Relaxed surfaces of SbAl2Te2Cs (P-4m2)

Miller indices refer to the conventional cell with roughly a = 4.4 Å, c = 10.7 Å. A slab's termination, or an adsorbate's site, needn't be the most stable one. Unless it was free, the lattice is the bulk crystal's, which may come from another functional.

A (110) slab (14 Al, 7 Cs, 7 Sb and 14 Te atoms), relaxed in r2SCAN+rVV10 with the first 16 atoms held:
42
Lattice="6.1151 0 0 0 10.9446 0 0 0 37.7828" pbc="T T F"
Sb 3.058 0 15.834
Te 0 3.134 15.834
Cs 3.058 5.472 15.834
Te 0 7.811 15.834
Al 4.586 1.553 17.363
Al 1.529 9.392 17.363
Sb 0 0 18.891
Te 3.058 3.134 18.891
Cs 0 5.472 18.891
Te 3.058 7.811 18.891
Al 1.529 1.553 20.42
Al 4.586 9.392 20.42
Sb 3.058 0 21.949
Te 0 3.134 21.949
Cs 3.058 5.472 21.949
Te 0 7.811 21.949
Cs 2.785 4.964 8.892
Sb 3.06 0.037 9.504
Te 5.851 3.108 9.665
Te 0.298 7.832 9.754
Al 4.596 9.323 10.781
Al 4.402 1.663 11.131
Al 1.585 9.636 11.189
Cs 6.056 5.373 12.624
Sb 6.029 0.113 12.746
Te 3.182 7.99 12.719
Te 2.952 3.153 12.802
Al 1.537 1.598 14.316
Al 4.689 9.474 14.377
Al 4.689 1.471 23.406
Al 1.537 9.347 23.467
Te 2.952 7.791 24.981
Sb 6.029 10.831 25.037
Te 3.182 2.954 25.064
Cs 6.056 5.571 25.159
Al 1.585 1.308 26.593
Al 4.402 9.282 26.652
Al 4.596 1.622 27.002
Te 0.298 3.113 28.029
Te 5.851 7.836 28.118
Sb 3.06 10.907 28.279
Cs 2.785 5.981 28.891
